Relaxed surfaces of LaBaAlTiO6 (P4bm)

Miller indices refer to the conventional cell with roughly a = 5.5 Å, c = 7.8 Å. A slab's termination, or an adsorbate's site, needn't be the most stable one. Unless it was free, the lattice is the bulk crystal's, which may come from another functional.

A (100) slab (4 Al, 4 Ba, 4 La, 24 O and 4 Ti atoms), relaxed in PBEsol:
40
Lattice="5.4969 0 0 0 7.7407 0 0 0 26.7597" pbc="T T F"
O 1.203 1.735 8.222
O 4.386 6.019 8.214
Ba 0.02 3.802 8.976
O 2.743 3.887 9.193
La 0.07 0.119 9.305
Ti 3.007 5.824 9.305
Al 2.535 1.936 9.42
O 2.68 7.722 9.398
O 4.185 1.878 10.36
O 1.121 5.843 10.369
O 1.45 1.861 10.873
O 3.909 5.871 10.892
O 5.456 0.021 11.929
Ti 0.101 5.776 11.943
La 2.788 0.082 12.038
Al 5.495 1.935 12.012
Ba 2.768 3.812 12.016
O 5.487 3.867 12.007
O 4.032 1.795 13.232
O 1.524 5.953 13.186
O 1.283 1.795 13.528
O 4.272 5.953 13.573
La 0.039 0.082 14.721
Al 2.746 1.935 14.748
Ba 0.019 3.812 14.744
O 2.708 0.021 14.831
O 2.739 3.867 14.753
Ti 2.849 5.776 14.816
O 4.199 1.861 15.887
O 1.161 5.871 15.868
O 1.437 1.878 16.399
O 3.87 5.843 16.39
Al 5.283 1.936 17.34
O 5.428 7.722 17.362
La 2.818 0.119 17.454
Ti 0.258 5.824 17.454
O 5.492 3.887 17.567
Ba 2.768 3.802 17.783
O 3.951 1.735 18.538
O 1.637 6.019 18.546

A (100) slab (4 Al, 4 Ba, 4 La, 24 O and 4 Ti atoms), relaxed in PBEsol:
40
Lattice="5.4969 0 0 0 7.7407 0 0 0 26.9668" pbc="T T F"
O 1.145 6.02 8.317
O 1.211 1.72 8.361
Ba 5.46 3.8 8.836
O 2.713 3.898 9.269
O 3.087 7.728 9.312
Ti 2.546 5.843 9.389
La 0.042 0.112 9.482
Al 2.578 1.908 9.517
O 4.192 1.97 10.542
O 4.375 5.756 10.518
O 1.474 1.734 10.948
O 1.594 6.028 10.938
Ti 5.42 5.739 12.045
O 5.404 0.026 12.083
Al 5.489 1.954 12.088
Ba 2.767 3.817 12.086
O 0.061 3.858 12.108
La 2.777 0.096 12.236
O 4.077 1.83 13.388
O 4.057 5.914 13.361
O 1.328 1.83 13.579
O 1.309 5.914 13.606
La 0.028 0.096 14.731
O 2.655 0.026 14.884
Al 2.74 1.954 14.879
Ba 0.019 3.817 14.881
O 2.809 3.858 14.858
Ti 2.671 5.739 14.921
O 4.223 1.734 16.019
O 4.343 6.028 16.029
O 1.443 1.97 16.425
O 1.627 5.756 16.449
La 2.791 0.112 17.485
Al 5.327 1.908 17.45
Ti 5.295 5.843 17.577
O 5.461 3.898 17.697
O 0.339 7.728 17.655
Ba 2.711 3.8 18.131
O 3.96 1.72 18.606
O 3.893 6.02 18.65

A (001) slab (4 Al, 4 Ba, 4 La, 24 O and 4 Ti atoms), relaxed in PBEsol with the first 20 atoms held:
40
Lattice="5.4969 0 0 0 5.4969 0 0 0 29.3351" pbc="T T F"
O 1.391 1.357 11.631
O 4.14 1.391 11.631
O 1.357 4.106 11.631
O 4.106 4.14 11.631
Al 0 0 11.742
Al 2.748 2.748 11.742
Ba 2.748 0 13.627
Ba 0 2.748 13.627
O 0 0 13.694
O 2.748 2.748 13.694
Ti 0 0 15.641
Ti 2.748 2.748 15.641
O 4.036 1.288 15.747
O 1.288 1.461 15.747
O 4.209 4.036 15.747
O 1.461 4.209 15.747
O 0 0 17.581
O 2.748 2.748 17.581
La 2.748 0 17.687
La 0 2.748 17.687
O 1.365 1.384 8.015
O 4.113 1.365 8.015
O 1.384 4.132 8.015
O 4.132 4.113 8.015
Ti 0 0 8.062
Ti 2.748 2.748 8.062
O 0 0 9.854
La 2.748 0 9.932
La 0 2.748 9.932
O 2.748 2.748 9.854
O 1.396 1.353 19.337
O 4.144 1.396 19.337
O 1.353 4.101 19.337
O 4.101 4.144 19.337
Al 0 0 19.523
Al 2.748 2.748 19.523
O 0 0 21.38
Ba 2.748 0 21.364
Ba 0 2.748 21.364
O 2.748 2.748 21.38

A (111) slab (6 Al, 6 Ba, 6 La, 36 O and 6 Ti atoms), relaxed in PBEsol with the first 24 atoms held:
60
Lattice="7.7738 0 0 3.8869 8.6618 0 0 0 26.2587" pbc="T T F"
Ba 1.943 0.782 11.374
Ba 5.83 0.782 11.374
O 3.887 5.189 11.411
O 7.774 5.189 11.411
O 5.83 6.777 12.236
O 9.717 6.799 12.193
O 4.009 2.677 12.325
O 7.652 2.677 12.325
Al 3.887 6.887 12.265
Al 7.774 6.887 12.265
O 3.887 8.633 13.141
O 7.774 8.633 13.141
La 5.83 4.411 13.195
La 9.717 4.411 13.195
Ti 3.887 1.71 14.014
Ti 7.774 1.71 14.014
O 1.943 1.86 13.953
O 3.863 5.916 13.951
O 7.798 5.916 13.951
O 5.83 1.75 14.171
Ba 5.83 7.7 14.847
Ba 9.717 7.7 14.847
O 3.887 3.444 14.885
O 7.774 3.444 14.885
Ba 2.006 2.431 7.937
O 4.009 6.98 8.218
O 6.398 8.377 8.299
O 8.057 4.566 8.847
O 9.596 8.385 8.774
O 3.585 4.323 8.858
Al 11.372 8.523 8.953
Al 4.014 0.022 9.083
O 7.9 1.564 9.347
La 5.72 6.253 9.449
O 3.864 1.699 9.669
La 9.847 5.997 9.718
Ti 3.966 3.487 10.409
Ti 7.776 3.624 10.378
O 5.856 3.593 10.451
O 7.734 7.615 10.512
O 3.915 7.767 10.603
O 1.913 3.434 10.714
Al 3.853 5.135 15.746
O 5.837 5.119 15.669
O 9.693 5.08 15.712
O 3.845 0.905 15.822
Al 7.784 5.146 15.815
O 8.023 0.994 16.151
La 5.884 2.776 16.501
O 3.871 6.832 16.617
La 1.989 2.855 16.779
O 7.562 6.934 16.859
Ti 3.984 0.039 17.42
O 7.663 4.035 17.369
O 4.025 4.075 17.35
Ti 11.424 8.405 17.521
O 5.779 0.404 17.771
O 2.849 1.052 18.24
Ba 5.643 5.815 18.398
O 4.542 8.061 18.925

A (210) slab (10 Al, 10 Ba, 10 La, 60 O and 10 Ti atoms), relaxed in PBEsol with the first 36 atoms held:
100
Lattice="7.7407 0 0 0 12.2915 0 0 0 28.0452" pbc="T T F"
O 0.017 4.917 12.163
Al 1.918 4.917 12.163
O 3.871 4.917 12.163
Ti 5.817 4.917 12.163
La 0.122 11.062 12.163
Ba 3.803 11.062 12.163
O 1.807 0.592 12.77
O 5.923 0.731 12.817
O 1.807 6.768 12.755
O 5.923 6.722 12.894
La 0.122 2.458 13.392
Ba 3.803 2.458 13.392
O 0.017 8.604 13.392
Al 1.918 8.604 13.392
O 3.871 8.604 13.392
Ti 5.817 8.604 13.392
O 5.923 10.486 13.891
O 5.923 4.186 13.968
O 1.807 4.325 14.015
O 1.807 10.44 14.03
O 0.017 0 14.622
Al 1.918 0 14.622
O 3.871 0 14.622
Ti 5.817 0 14.622
La 0.122 6.146 14.622
Ba 3.803 6.146 14.622
O 1.807 1.851 15.213
O 1.807 7.967 15.229
O 5.923 8.105 15.275
O 5.923 1.805 15.352
O 0.017 3.687 15.851
Al 1.918 3.687 15.851
O 3.871 3.687 15.851
Ti 5.817 3.687 15.851
La 0.122 9.833 15.851
Ba 3.803 9.833 15.851
O 5.942 10.866 7.978
O 5.943 4.331 8.108
O 0.202 6.011 8.368
O 3.682 6.059 8.403
Ba 3.893 0.004 8.478
Ti 6.009 6.038 8.5
Al 1.959 6.395 8.776
La 7.68 12.277 8.809
O 5.952 7.998 8.955
O 5.991 1.598 9.06
O 1.657 1.917 9.085
O 1.804 8.054 9.324
Ti 5.807 9.766 9.415
Ba 3.834 3.69 9.514
O 3.823 9.916 9.597
La 0.033 3.641 9.741
O 0.083 10.012 9.729
Al 1.953 9.765 9.902
O 1.912 11.681 10.162
O 1.809 5.412 10.305
O 5.984 5.702 10.337
O 5.89 11.646 10.493
Ti 5.758 1.202 10.902
Al 1.913 1.285 10.911
O 3.837 1.253 10.864
Ba 3.908 7.413 10.895
O 0.022 1.147 10.985
La 0.036 7.472 10.992
O 5.931 3.138 11.369
O 5.953 9.091 11.491
O 1.792 3.057 11.595
O 1.833 9.292 11.641
O 5.908 5.552 16.391
O 1.813 5.529 16.514
O 5.866 11.587 16.456
O 1.827 11.736 16.485
La 0.154 1.174 17.001
Ba 3.788 1.19 17.025
O 7.726 7.542 17.039
Al 1.914 7.359 17.059
Ti 5.808 7.283 17.213
O 3.877 7.35 17.164
O 1.789 2.966 17.596
O 1.896 9.22 17.571
O 5.996 3.067 17.748
O 5.809 9.232 18.119
O 7.726 10.928 18.202
Ti 5.802 11.165 18.229
O 3.905 11.126 18.433
Al 1.888 11.161 18.509
La 0.088 4.861 18.609
Ba 3.688 5.026 18.576
O 1.681 0.698 18.919
O 6.016 6.634 18.923
O 1.738 6.871 18.934
O 6.138 0.593 18.972
Al 2.083 2.38 19.306
La 0.224 8.671 19.262
Ti 5.648 2.365 19.425
O 3.846 2.458 19.511
Ba 3.713 8.676 19.567
O 1.518 3.866 19.991
O 1.765 10.111 20.011
O 6.448 3.628 20.27
